Relaxed structures from a DFT study of interstitial Cu at the As core of the Lomer edge dislocation in GaAs (F-43m)

They can include metastable forms and reference structures, such as a clean host or a free molecule. Learned potentials proposed many of the starting structures, and made any amorphous part.

The defect in the dipole's cell (As280CuGa280, net moment 1 μB), relaxed in r2SCAN:
561
Lattice="19.9079 -20.1493 -2.0116 19.9108 20.1493 1.9971 0 0 16.0337" pbc="T T T"
Ga 19.952 -18.002 -0.007
As 22.045 -16.564 -0.008
As 18.076 -16.508 -0.007
Ga 24.433 -12.283 -0.009
Ga 20.441 -12.248 -0.008
Ga 16.543 -12.144 -0.006
Ga 12.628 -11.983 -0.005
As 26.512 -10.885 -0.01
As 18.53 -10.755 -0.006
As 22.455 -10.81 -0.009
As 10.614 -10.676 -0.004
As 14.636 -10.681 -0.006
Ga 8.635 -6.675 -0.003
Ga 12.598 -6.676 -0.005
Ga 16.498 -6.565 -0.005
Ga 20.367 -6.476 -0.009
Ga 24.388 -6.469 -0.007
Ga 28.497 -6.389 -0.013
Ga 32.606 -6.413 -0.029
As 10.617 -5.362 -0.004
As 6.73 -5.224 -0.003
As 14.504 -5.225 -0.005
As 18.355 -5.036 -0.007
As 22.324 -5.028 -0.016
As 26.371 -4.975 -0.016
As 34.707 -4.983 -0.011
As 30.572 -4.904 -0.027
Ga 9.398 -1.239 -0.004
Ga 11.831 -1.24 -0.004
Ga 5.557 -0.821 -0.002
Ga 15.666 -0.82 -0.007
Ga 1.548 -0.74 -0.001
Ga 19.667 -0.735 -0.012
Ga 23.668 -0.662 -0.029
Ga 27.868 -0.663 0.009
Ga 37.336 -0.697 -0.015
Ga 33.264 -0.622 -0.014
As 19.562 -19.402 1.998
Ga 18.293 -15.093 1.997
Ga 22.258 -15.141 1.996
As 20.33 -13.67 1.997
As 24.346 -13.737 1.995
As 16.473 -13.522 1.998
Ga 18.53 -9.361 1.998
Ga 22.456 -9.365 1.996
Ga 26.507 -9.396 1.994
Ga 10.616 -9.333 2
Ga 14.626 -9.335 1.999
As 8.608 -8.017 2.001
As 12.624 -8.018 1.999
As 16.577 -7.934 1.999
As 20.472 -7.898 1.997
As 24.469 -7.929 1.995
As 28.52 -7.881 1.994
Ga 10.618 -4.03 2
Ga 6.85 -3.864 2.001
Ga 14.386 -3.865 2
Ga 18.155 -3.623 1.997
Ga 22.088 -3.625 1.996
Ga 26.275 -3.536 1.995
Ga 34.886 -3.523 1.991
Ga 30.694 -3.43 1.992
As 8.795 -2.513 2
As 12.441 -2.512 2.001
As 5.129 -2.212 2.003
As 16.106 -2.21 1.998
As 20.038 -2.134 1.997
As 24.009 -2.089 1.997
As 28.351 -2.091 1.995
As 37.029 -2.116 1.99
As 32.917 -2.02 1.992
Cu 26.167 -0.784 1.988
Ga 8.182 1.91 2.002
Ga 13.039 1.912 1.999
Ga 4.055 2.099 2.004
Ga 17.16 2.104 1.997
Ga 21.158 2.168 1.997
Ga 35.928 2.21 1.99
Ga 25.059 2.273 1.996
Ga 28.774 2.675 1.995
Ga 32.249 2.67 1.992
As 10.612 3.108 2.001
As 6.24 3.469 2.002
As 14.979 3.471 1.999
As 19.072 3.597 1.998
As 23.014 3.683 1.997
As 26.759 3.94 1.995
As 34.273 3.924 1.992
As 30.514 4.268 1.993
Ga 8.601 7.717 2.001
Ga 12.634 7.717 1.999
Ga 16.708 7.866 1.999
Ga 20.692 7.914 1.997
Ga 24.593 8.013 1.996
Ga 28.509 8.17 1.994
As 10.618 9.241 2
As 14.632 9.261 1.999
As 18.682 9.345 1.998
As 22.607 9.4 1.996
As 26.503 9.472 1.995
Ga 24.648 13.585 1.995
Ga 16.774 13.678 1.997
Ga 20.78 13.674 1.997
As 18.832 15.122 1.998
As 22.792 15.112 1.997
Ga 19.952 -18.002 4.002
As 22.045 -16.564 4.001
As 18.077 -16.507 4.003
Ga 24.433 -12.283 3.999
Ga 20.441 -12.248 4.001
Ga 16.543 -12.144 4.002
Ga 12.628 -11.983 4.003
As 26.512 -10.885 3.999
As 18.53 -10.755 4.002
As 22.455 -10.81 4
As 10.615 -10.675 4.005
As 14.636 -10.681 4.002
Ga 8.635 -6.675 4.006
Ga 12.598 -6.676 4.004
Ga 16.497 -6.565 4.003
Ga 20.367 -6.476 4.002
Ga 24.388 -6.468 3.996
Ga 28.497 -6.388 4
Ga 32.605 -6.412 4.014
As 10.617 -5.362 4.005
As 6.731 -5.224 4.006
As 14.504 -5.225 4.004
As 18.355 -5.036 4.002
As 22.323 -5.028 4.008
As 26.371 -4.975 4.005
As 34.706 -4.983 3.994
As 30.571 -4.903 4.013
Ga 9.398 -1.239 4.005
Ga 11.831 -1.239 4.005
Ga 5.557 -0.821 4.007
Ga 15.665 -0.82 4.003
Ga 1.548 -0.74 4.009
Ga 19.666 -0.734 4.007
Ga 23.667 -0.663 4.022
Ga 27.862 -0.661 3.978
Ga 37.336 -0.697 3.995
Ga 33.264 -0.622 3.998
As 7.752 0.53 4.006
As 13.473 0.532 4.003
As 3.682 0.697 4.008
As 17.536 0.702 4.002
As 21.542 0.772 4.005
As 35.445 0.824 3.998
As 25.572 0.859 3.985
As 29.267 1.338 3.996
As 31.763 1.325 3.993
Ga 10.614 4.634 4.005
Ga 6.402 4.911 4.006
Ga 14.824 4.912 4.004
Ga 18.872 5.017 4.005
Ga 22.826 5.084 4.008
Ga 26.672 5.311 4.001
Ga 34.369 5.3 3.995
Ga 30.52 5.571 3.997
As 8.581 6.214 4.005
As 12.647 6.214 4.004
As 16.787 6.415 4.004
As 20.793 6.496 4.004
As 24.659 6.637 4.001
As 28.513 6.836 3.999
As 32.531 6.831 3.996
Ga 10.628 10.743 4.005
Ga 14.649 10.748 4.004
Ga 18.688 10.787 4.003
Ga 22.613 10.792 4.001
Ga 26.516 10.817 4
As 16.681 12.22 4.003
As 24.566 12.217 4
As 12.644 12.262 4.004
As 20.673 12.251 4.002
Ga 22.994 16.525 4.001
Ga 19.039 16.553 4.002
As 21.111 18.004 4.001
As 19.555 -19.404 6.005
Ga 18.293 -15.093 6.007
Ga 22.258 -15.14 6.005
As 20.33 -13.67 6.006
As 24.346 -13.736 6.004
As 16.473 -13.522 6.006
Ga 18.529 -9.361 6.006
Ga 22.457 -9.364 6.003
Ga 26.504 -9.396 6.004
Ga 10.616 -9.333 6.009
Ga 14.625 -9.336 6.007
As 8.608 -8.017 6.01
As 12.624 -8.018 6.008
As 16.577 -7.934 6.007
As 20.47 -7.899 6.006
As 24.468 -7.926 6.003
As 28.514 -7.881 6.005
Ga 10.616 -4.03 6.009
Ga 6.846 -3.863 6.01
Ga 14.385 -3.864 6.008
Ga 18.156 -3.624 6.006
Ga 22.126 -3.587 6.007
Ga 26.22 -3.515 6.003
Ga 34.84 -3.527 5.997
Ga 30.553 -3.382 5.993
As 8.792 -2.512 6.009
As 12.44 -2.513 6.009
As 5.123 -2.213 6.011
As 16.107 -2.212 6.006
As 20.042 -2.143 6.006
As 24.055 -2.108 6.002
As 36.997 -2.118 5.998
As 28.228 -2.033 6
As 32.84 -2.026 5.998
Ga 8.182 1.91 6.011
Ga 13.041 1.912 6.008
Ga 4.055 2.099 6.013
Ga 17.166 2.104 6.008
Ga 21.168 2.163 6.016
Ga 25.087 2.236 6.036
Ga 35.93 2.21 6.001
Ga 28.781 2.672 6.007
Ga 32.253 2.671 5.994
As 10.613 3.108 6.01
As 6.241 3.469 6.011
As 14.983 3.47 6.008
As 19.08 3.594 6.01
As 23.035 3.666 6.01
As 26.761 3.931 6.001
As 34.276 3.926 5.999
As 30.518 4.268 5.999
Ga 8.602 7.718 6.01
Ga 12.634 7.717 6.01
Ga 16.709 7.866 6.009
Ga 20.694 7.913 6.01
Ga 24.595 8.012 6.007
Ga 28.51 8.17 6.004
As 10.618 9.241 6.01
As 14.633 9.261 6.01
As 18.683 9.344 6.009
As 22.608 9.399 6.006
As 26.504 9.471 6.004
Ga 24.648 13.586 6.004
Ga 16.773 13.679 6.009
Ga 20.78 13.674 6.007
As 18.832 15.122 6.006
As 22.792 15.113 6.005
Ga 19.95 -18.003 8.009
As 22.043 -16.565 8.008
As 18.074 -16.511 8.01
Ga 24.431 -12.283 8.008
Ga 20.441 -12.247 8.009
Ga 16.543 -12.144 8.011
Ga 12.628 -11.983 8.012
As 26.511 -10.885 8.008
As 18.53 -10.755 8.011
As 22.455 -10.809 8.008
As 10.614 -10.676 8.013
As 14.635 -10.682 8.011
Ga 8.634 -6.675 8.014
Ga 12.597 -6.676 8.012
Ga 16.496 -6.565 8.011
Ga 20.366 -6.473 8.009
Ga 24.379 -6.465 8.007
Ga 28.474 -6.378 8.004
Ga 32.587 -6.386 8.005
As 10.616 -5.362 8.013
As 6.729 -5.223 8.014
As 14.503 -5.225 8.012
As 18.353 -5.037 8.01
As 22.317 -5.024 8.008
As 26.358 -4.972 8.007
As 34.696 -4.977 8.004
As 30.532 -4.86 8.005
Ga 9.398 -1.238 8.013
Ga 11.832 -1.239 8.013
Ga 5.554 -0.822 8.015
Ga 15.673 -0.821 8.011
Ga 1.542 -0.742 8.016
Ga 19.685 -0.737 8.011
Ga 23.721 -0.694 8.011
Ga 37.325 -0.699 8.003
Ga 27.817 -0.624 8.004
Ga 33.238 -0.624 8.004
As 7.75 0.529 8.015
As 13.478 0.531 8.011
As 3.678 0.695 8.016
As 17.548 0.698 8.009
As 21.579 0.751 8.009
As 25.616 0.819 8.008
As 35.432 0.819 8.002
As 29.28 1.338 8.009
As 31.769 1.338 8.003
Ga 10.614 4.633 8.014
Ga 6.402 4.911 8.015
Ga 14.826 4.912 8.013
Ga 18.875 5.015 8.014
Ga 22.833 5.071 8.017
Ga 26.675 5.306 8.007
Ga 34.369 5.301 8.003
Ga 30.523 5.571 8.003
As 8.581 6.214 8.014
As 12.648 6.213 8.014
As 16.789 6.414 8.014
As 20.8 6.49 8.014
As 24.661 6.633 8.009
As 28.515 6.833 8.006
As 32.532 6.832 8.004
Ga 10.623 10.742 8.016
Ga 14.651 10.741 8.02
Ga 18.687 10.788 8.012
Ga 22.613 10.792 8.01
Ga 26.517 10.817 8.008
As 12.648 12.249 8.025
As 16.679 12.22 8.013
As 24.566 12.217 8.008
As 20.673 12.251 8.011
Ga 22.985 16.525 8.009
Ga 19.017 16.553 8.01
As 21.097 18.003 8.009
As 19.556 -19.404 10.014
Ga 18.293 -15.093 10.013
Ga 22.257 -15.141 10.012
As 20.33 -13.67 10.013
As 24.345 -13.737 10.011
As 16.473 -13.521 10.016
Ga 18.529 -9.36 10.015
Ga 22.455 -9.363 10.012
Ga 26.501 -9.393 10.011
Ga 10.615 -9.333 10.017
Ga 14.625 -9.336 10.016
As 8.607 -8.017 10.018
As 12.623 -8.018 10.016
As 16.576 -7.935 10.016
As 20.47 -7.898 10.013
As 24.465 -7.925 10.012
As 28.511 -7.874 10.01
Ga 10.616 -4.029 10.017
Ga 6.846 -3.863 10.018
Ga 14.385 -3.864 10.016
Ga 18.157 -3.623 10.014
Ga 22.127 -3.593 10.013
Ga 26.221 -3.516 10.011
Ga 34.833 -3.521 10.009
Ga 30.532 -3.367 10.01
As 8.792 -2.512 10.017
As 12.44 -2.513 10.018
As 5.122 -2.213 10.02
As 16.108 -2.213 10.015
As 20.045 -2.144 10.014
As 24.055 -2.116 10.013
As 36.994 -2.118 10.007
As 28.224 -2.023 10.011
As 32.832 -2.024 10.009
Ga 8.182 1.909 10.019
Ga 13.045 1.91 10.015
Ga 4.053 2.098 10.02
Ga 17.174 2.101 10.014
Ga 21.186 2.151 10.013
Ga 25.119 2.21 10.013
Ga 35.925 2.205 10.007
Ga 28.789 2.679 10.011
Ga 32.258 2.676 10.009
As 10.614 3.106 10.017
As 6.239 3.468 10.019
As 14.988 3.468 10.015
As 19.092 3.587 10.014
As 23.059 3.645 10.013
As 26.766 3.931 10.012
As 34.28 3.929 10.009
As 30.524 4.273 10.01
Ga 8.6 7.717 10.019
Ga 12.632 7.717 10.018
Ga 16.71 7.864 10.019
Ga 20.693 7.913 10.014
Ga 24.596 8.011 10.013
Ga 28.51 8.168 10.011
As 10.616 9.24 10.019
As 14.634 9.256 10.022
As 18.682 9.345 10.015
As 22.609 9.398 10.013
As 26.505 9.471 10.012
Ga 24.646 13.587 10.012
Ga 16.766 13.681 10.015
Ga 20.776 13.676 10.014
As 18.825 15.123 10.014
As 22.788 15.113 10.013
Ga 19.952 -18.002 12.017
As 22.045 -16.564 12.016
As 18.077 -16.507 12.016
Ga 24.431 -12.283 12.015
Ga 20.441 -12.247 12.018
Ga 16.543 -12.144 12.02
Ga 12.628 -11.983 12.021
As 26.511 -10.885 12.013
As 18.53 -10.755 12.019
As 22.454 -10.809 12.017
As 10.615 -10.675 12.021
As 14.636 -10.681 12.02
Ga 8.634 -6.675 12.022
Ga 12.597 -6.676 12.02
Ga 16.496 -6.565 12.019
Ga 20.366 -6.473 12.018
Ga 24.379 -6.465 12.016
Ga 28.474 -6.378 12.017
Ga 32.588 -6.387 12.014
As 10.615 -5.362 12.021
As 6.729 -5.224 12.022
As 14.503 -5.225 12.02
As 18.353 -5.036 12.018
As 22.317 -5.024 12.018
As 26.358 -4.972 12.016
As 34.696 -4.977 12.013
As 30.532 -4.861 12.014
Ga 9.398 -1.238 12.021
Ga 11.832 -1.239 12.021
Ga 5.554 -0.822 12.024
Ga 15.673 -0.821 12.019
Ga 1.542 -0.742 12.025
Ga 19.685 -0.737 12.017
Ga 23.72 -0.694 12.015
Ga 37.325 -0.699 12.012
Ga 27.818 -0.625 12.018
Ga 33.238 -0.624 12.013
As 7.75 0.53 12.023
As 13.478 0.531 12.02
As 3.678 0.695 12.025
As 17.548 0.698 12.018
As 21.579 0.751 12.018
As 25.616 0.818 12.016
As 35.432 0.819 12.012
As 29.281 1.338 12.013
As 31.769 1.338 12.015
Ga 10.614 4.632 12.021
Ga 6.401 4.91 12.023
Ga 14.826 4.91 12.019
Ga 18.878 5.012 12.015
Ga 22.834 5.071 12.009
Ga 26.675 5.305 12.016
Ga 34.37 5.301 12.014
Ga 30.524 5.57 12.017
As 8.58 6.212 12.022
As 12.648 6.211 12.02
As 16.793 6.409 12.019
As 20.801 6.489 12.014
As 24.662 6.632 12.015
As 28.515 6.833 12.016
As 32.532 6.832 12.014
Ga 10.618 10.747 12.021
Ga 14.644 10.752 12.021
Ga 18.685 10.788 12.019
Ga 22.612 10.793 12.016
Ga 26.516 10.817 12.016
As 16.676 12.223 12.02
As 24.565 12.218 12.016
As 12.634 12.27 12.021
As 20.671 12.252 12.018
Ga 22.983 16.525 12.018
Ga 19.014 16.554 12.019
As 21.095 18.002 12.018
As 19.562 -19.402 14.021
Ga 18.293 -15.093 14.022
Ga 22.258 -15.14 14.021
As 20.33 -13.67 14.022
As 24.346 -13.736 14.02
As 16.473 -13.522 14.024
Ga 18.529 -9.361 14.023
Ga 22.457 -9.364 14.021
Ga 26.504 -9.397 14.018
Ga 10.615 -9.333 14.026
Ga 14.625 -9.335 14.024
As 8.608 -8.017 14.026
As 12.624 -8.018 14.025
As 16.577 -7.934 14.024
As 20.47 -7.899 14.021
As 24.468 -7.926 14.02
As 28.514 -7.881 14.016
Ga 10.616 -4.03 14.026
Ga 6.846 -3.863 14.026
Ga 14.385 -3.865 14.024
Ga 18.156 -3.624 14.022
Ga 22.127 -3.587 14.018
Ga 26.22 -3.515 14.02
Ga 34.84 -3.527 14.02
Ga 30.554 -3.383 14.026
As 8.792 -2.512 14.025
As 12.44 -2.513 14.026
As 5.123 -2.213 14.028
As 16.107 -2.212 14.024
As 20.042 -2.143 14.022
As 24.055 -2.107 14.024
As 36.998 -2.118 14.016
As 28.229 -2.034 14.021
As 32.841 -2.027 14.02
Ga 8.182 1.91 14.027
Ga 13.041 1.911 14.023
Ga 4.055 2.099 14.028
Ga 17.166 2.103 14.02
Ga 21.169 2.162 14.012
Ga 25.089 2.236 13.988
Ga 35.93 2.21 14.014
Ga 28.781 2.672 14.015
Ga 32.254 2.671 14.024
As 10.613 3.107 14.025
As 6.24 3.468 14.027
As 14.983 3.469 14.023
As 19.081 3.592 14.021
As 23.036 3.665 14.017
As 26.762 3.931 14.022
As 34.277 3.926 14.019
As 30.518 4.267 14.021
Ga 8.6 7.717 14.025
Ga 12.633 7.716 14.023
Ga 16.71 7.863 14.019
Ga 20.694 7.912 14.017
Ga 24.595 8.012 14.018
Ga 28.51 8.17 14.018
As 10.616 9.24 14.023
As 14.634 9.256 14.019
As 18.683 9.343 14.021
As 22.608 9.399 14.02
As 26.504 9.471 14.019
Ga 24.646 13.586 14.02
Ga 16.766 13.681 14.024
Ga 20.776 13.675 14.022
As 18.825 15.123 14.023
As 22.788 15.113 14.022
As 7.752 0.53 16.031
As 13.473 0.532 16.028
As 3.682 0.696 16.033
As 17.536 0.702 16.026
As 21.543 0.771 16.023
As 35.445 0.824 16.017
As 25.574 0.86 16.041
As 29.268 1.339 16.026
As 31.764 1.325 16.025
Ga 10.614 4.633 16.029
Ga 6.402 4.911 16.031
Ga 14.824 4.912 16.027
Ga 18.872 5.017 16.024
Ga 22.826 5.083 16.019
Ga 26.672 5.311 16.023
Ga 34.369 5.3 16.022
Ga 30.52 5.571 16.024
As 8.58 6.214 16.03
As 12.647 6.214 16.028
As 16.787 6.415 16.027
As 20.793 6.496 16.023
As 24.659 6.637 16.024
As 28.513 6.836 16.023
As 32.531 6.831 16.023
Ga 10.624 10.742 16.027
Ga 14.652 10.74 16.021
Ga 18.688 10.787 16.025
Ga 22.613 10.792 16.024
Ga 26.516 10.817 16.024
As 12.649 12.249 16.016
As 16.68 12.218 16.026
As 24.566 12.217 16.024
As 20.673 12.251 16.026
Ga 22.985 16.525 16.026
Ga 19.018 16.553 16.028
As 21.097 18.002 16.026
